Relaxed structures: Ca(001) on C-ended Ti3AlC(111) (antiperovskite structure)

The metal film is strained to fit the substrate, and the learned potential PET-MAD placed it. DFT then relaxed the substrate's upper half and the film's two nearest planes, with the rest of the film rigid.

The interface (20 Al, 20 C, 36 Ca and 60 Ti atoms), relaxed in r2SCAN+rVV10:
136
Lattice="5.8837 0 0 2.9418 25.477 0 0 0 29.5007" pbc="T T F"
Al 2.941 1.698 5.5
Al 5.883 6.793 5.5
Al 2.941 11.889 5.5
Al 5.883 16.984 5.5
Al 2.941 22.079 5.5
Ti 5.882 1.68 5.652
Ti 1.485 4.254 5.651
Ti 4.396 4.254 5.651
Ti 2.941 6.775 5.652
Ti 1.454 9.35 5.651
Ti 4.427 9.35 5.651
Ti 5.882 11.871 5.652
Ti 4.396 14.445 5.651
Ti 7.369 14.445 5.651
Ti 2.941 16.966 5.652
Ti 4.427 19.54 5.651
Ti 7.338 19.54 5.651
Ti 5.882 22.061 5.652
Ti 4.396 24.636 5.651
Ti 7.369 24.636 5.651
C 5.883 3.397 6.771
C 2.941 8.492 6.771
C 5.883 13.588 6.771
C 2.941 18.683 6.771
C 5.883 23.779 6.771
Al 0 -0.001 7.977
Ti 1.469 2.549 7.992
Ti 4.416 2.549 7.993
Al 2.942 5.095 7.977
Ti 5.884 5.093 7.992
Ti 1.474 7.644 7.993
Ti 4.411 7.644 7.992
Ti 2.942 10.188 7.992
Al 5.884 10.19 7.977
Ti 4.416 12.74 7.993
Ti 7.353 12.74 7.992
Al 2.942 15.285 7.977
Ti 5.884 15.284 7.992
Ti 4.411 17.835 7.992
Ti 7.357 17.835 7.993
Ti 2.942 20.379 7.992
Al 5.884 20.381 7.977
Ti 4.416 22.93 7.993
Ti 7.353 22.931 7.992
Ti 5.884 25.474 7.992
C 2.942 1.698 9.193
C 5.884 6.794 9.193
C 2.942 11.889 9.193
C 5.884 16.985 9.193
C 2.942 22.08 9.193
Ti 4.422 0.833 10.382
Ti 1.469 0.86 10.389
Ti 2.943 3.403 10.386
Al 5.879 3.391 10.411
Ti 4.426 5.91 10.384
Ti 1.495 5.95 10.361
Al 2.955 8.489 10.395
Ti 5.891 8.499 10.387
Ti 1.445 11.045 10.378
Ti 4.398 11.012 10.404
Ti 2.937 13.6 10.384
Al 5.868 13.579 10.401
Ti 4.425 16.12 10.406
Ti 7.378 16.145 10.384
Al 2.952 18.681 10.407
Ti 5.882 18.701 10.384
Ti 4.406 21.231 10.401
Ti 7.337 21.239 10.391
Ti 2.951 23.794 10.374
Al 5.88 23.779 10.415
C 0.025 0.009 11.636
C 2.953 5.091 11.627
C 5.862 10.18 11.65
C 2.966 15.287 11.65
C 5.855 20.401 11.651
Al 2.926 1.721 12.736
Al 5.868 6.816 12.697
Ti 1.554 9.35 12.743
Al 2.962 11.893 12.709
Ti 7.3 14.412 12.725
Al 5.859 16.978 12.738
Ti 7.361 19.483 12.739
Al 2.962 22.074 12.747
Ti 1.384 4.31 12.767
Ti 2.894 6.811 12.802
Ti 7.398 24.553 12.783
Ti 5.854 1.678 12.889
Ti 5.949 11.879 12.855
Ti 2.876 16.971 12.881
Ti 4.424 19.579 12.935
Ti 5.929 22.072 12.911
Ti 4.453 24.683 12.866
Ti 4.306 4.251 12.962
Ti 4.5 9.355 13.006
Ti 4.356 14.468 12.982
C 5.863 3.412 13.877
C 2.964 8.443 13.967
C 5.883 13.567 13.959
C 2.908 18.698 13.961
C 5.933 23.831 13.979
Ca 4.025 0.294 15.508
Ca 4.322 6.678 15.507
Ca 4.405 12.155 15.556
Ca 4.446 17.602 15.607
Ca 7.566 20.26 15.591
Ca 4.261 23.086 15.633
Ca 1.534 3.294 15.685
Ca 1.453 9.231 15.737
Ca 7.22 14.808 15.662
Ca 4.366 3.419 18.446
Ca 1.366 0.539 18.477
Ca 1.418 6.288 18.48
Ca 4.379 9.17 18.513
Ca 1.434 11.981 18.538
Ca 4.349 14.789 18.509
Ca 7.319 17.574 18.548
Ca 4.409 20.38 18.506
Ca 7.29 23.173 18.526
Ca 4.363 0.598 21.151
Ca 1.421 3.429 21.151
Ca 4.363 6.26 21.151
Ca 1.421 9.091 21.151
Ca 4.363 11.921 21.151
Ca 7.305 14.752 21.151
Ca 4.363 17.583 21.151
Ca 7.305 20.414 21.151
Ca 4.363 23.244 21.151
Ca 1.421 0.598 23.926
Ca 4.363 3.429 23.926
Ca 1.421 6.26 23.926
Ca 4.363 9.091 23.926
Ca 1.421 11.921 23.926
Ca 4.363 14.752 23.926
Ca 7.305 17.583 23.926
Ca 4.363 20.414 23.926
Ca 7.305 23.244 23.926

The strained film alone (36 Ca atoms), relaxed in r2SCAN+rVV10:
36
Lattice="5.8837 0 0 2.9418 25.477 0 0 0 29.5007" pbc="T T F"
Ca 4.321 0.545 15.917
Ca 1.422 3.388 15.906
Ca 4.354 6.327 15.889
Ca 1.432 9.097 15.92
Ca 4.375 11.948 15.903
Ca 7.276 14.757 15.906
Ca 4.369 17.603 15.903
Ca 7.366 20.414 15.91
Ca 4.362 23.229 15.913
Ca 1.399 0.586 18.525
Ca 4.358 3.421 18.507
Ca 1.417 6.253 18.518
Ca 4.368 9.106 18.527
Ca 1.426 11.931 18.529
Ca 4.354 14.763 18.525
Ca 7.31 17.584 18.53
Ca 4.387 20.41 18.53
Ca 7.305 23.228 18.54
Ca 4.363 0.598 21.151
Ca 1.421 3.429 21.151
Ca 4.363 6.26 21.151
Ca 1.421 9.091 21.151
Ca 4.363 11.921 21.151
Ca 7.305 14.752 21.151
Ca 4.363 17.583 21.151
Ca 7.305 20.414 21.151
Ca 4.363 23.244 21.151
Ca 1.421 0.598 23.926
Ca 4.363 3.429 23.926
Ca 1.421 6.26 23.926
Ca 4.363 9.091 23.926
Ca 1.421 11.921 23.926
Ca 4.363 14.752 23.926
Ca 7.305 17.583 23.926
Ca 4.363 20.414 23.926
Ca 7.305 23.244 23.926

The substrate's slab alone (20 Al, 20 C and 60 Ti atoms), relaxed in r2SCAN+rVV10:
100
Lattice="5.8837 0 0 2.9418 25.477 0 0 0 29.5007" pbc="T T F"
Al 2.941 1.698 5.5
Al 5.883 6.793 5.5
Al 2.941 11.889 5.5
Al 5.883 16.984 5.5
Al 2.941 22.079 5.5
Ti 5.882 1.68 5.652
Ti 1.485 4.254 5.651
Ti 4.396 4.254 5.651
Ti 2.941 6.775 5.652
Ti 1.454 9.35 5.651
Ti 4.427 9.35 5.651
Ti 5.882 11.871 5.652
Ti 4.396 14.445 5.651
Ti 7.369 14.445 5.651
Ti 2.941 16.966 5.652
Ti 4.427 19.54 5.651
Ti 7.338 19.54 5.651
Ti 5.882 22.061 5.652
Ti 4.396 24.636 5.651
Ti 7.369 24.636 5.651
C 5.883 3.397 6.771
C 2.941 8.492 6.771
C 5.883 13.588 6.771
C 2.941 18.683 6.771
C 5.883 23.779 6.771
Al 0 -0.001 7.977
Ti 1.469 2.549 7.992
Ti 4.416 2.549 7.993
Al 2.942 5.095 7.977
Ti 5.884 5.093 7.992
Ti 1.474 7.644 7.993
Ti 4.411 7.644 7.992
Ti 2.942 10.188 7.992
Al 5.884 10.19 7.977
Ti 4.416 12.74 7.993
Ti 7.353 12.74 7.992
Al 2.942 15.285 7.977
Ti 5.884 15.284 7.992
Ti 4.411 17.835 7.992
Ti 7.357 17.835 7.993
Ti 2.942 20.379 7.992
Al 5.884 20.381 7.977
Ti 4.416 22.93 7.993
Ti 7.353 22.931 7.992
Ti 5.884 25.474 7.992
C 2.942 1.698 9.193
C 5.884 6.794 9.193
C 2.942 11.889 9.193
C 5.884 16.985 9.193
C 2.942 22.08 9.193
Ti 1.459 0.842 10.381
Ti 4.425 0.842 10.381
Ti 2.942 3.41 10.382
Al 5.883 3.396 10.404
Ti 1.483 5.937 10.381
Ti 4.401 5.937 10.381
Al 2.942 8.492 10.404
Ti 5.883 8.505 10.382
Ti 1.459 11.032 10.381
Ti 4.425 11.032 10.381
Ti 2.942 13.601 10.382
Al 5.883 13.587 10.404
Ti 4.401 16.128 10.381
Ti 7.366 16.128 10.381
Al 2.942 18.683 10.404
Ti 5.883 18.696 10.382
Ti 4.425 21.223 10.381
Ti 7.343 21.223 10.381
Ti 2.942 23.792 10.382
Al 5.883 23.778 10.404
C 0 0 11.637
C 2.942 5.095 11.637
C 5.883 10.19 11.637
C 2.942 15.286 11.637
C 5.883 20.381 11.637
Al 2.942 1.698 12.723
Al 5.883 6.793 12.723
Al 2.942 11.889 12.723
Al 5.883 16.984 12.723
Al 2.942 22.08 12.723
Ti 5.883 1.705 12.862
Ti 1.464 4.242 12.862
Ti 4.418 4.242 12.862
Ti 2.941 6.8 12.862
Ti 1.476 9.337 12.862
Ti 4.406 9.337 12.862
Ti 5.883 11.896 12.862
Ti 4.418 14.432 12.862
Ti 7.348 14.432 12.862
Ti 2.941 16.991 12.862
Ti 4.406 19.528 12.862
Ti 7.36 19.528 12.862
Ti 5.883 22.086 12.862
Ti 4.418 24.623 12.862
Ti 7.348 24.623 12.862
C 5.883 3.396 13.808
C 2.941 8.492 13.808
C 5.883 13.587 13.808
C 2.941 18.682 13.808
C 5.883 23.778 13.808

The strained film alone (36 Ca atoms), relaxed in r2SCAN+rVV10:
36
Lattice="5.8837 0 0 2.9418 25.477 0 0 0 29.5007" pbc="T T F"
Ca 3.235 0.416 16.466
Ca 6.177 3.247 16.466
Ca 3.235 6.078 16.466
Ca 6.177 8.909 16.466
Ca 3.235 11.74 16.466
Ca 6.177 14.57 16.466
Ca 3.235 17.401 16.466
Ca 6.177 20.232 16.466
Ca 3.235 23.063 16.466
Ca 0.291 0.421 19.032
Ca 3.233 3.252 19.032
Ca 6.174 6.083 19.032
Ca 3.232 8.913 19.032
Ca 6.174 11.744 19.032
Ca 3.233 14.575 19.032
Ca 6.174 17.406 19.032
Ca 3.232 20.236 19.032
Ca 6.174 23.067 19.032
Ca 3.232 0.421 21.645
Ca 6.173 3.252 21.645
Ca 3.232 6.083 21.645
Ca 6.173 8.913 21.645
Ca 3.232 11.744 21.645
Ca 6.173 14.575 21.645
Ca 3.232 17.406 21.645
Ca 6.173 20.236 21.645
Ca 3.232 23.067 21.645
Ca 0.29 0.421 24.419
Ca 3.232 3.252 24.419
Ca 6.173 6.083 24.419
Ca 3.232 8.913 24.419
Ca 6.173 11.744 24.419
Ca 3.232 14.575 24.419
Ca 6.173 17.406 24.419
Ca 3.232 20.236 24.419
Ca 6.173 23.067 24.419
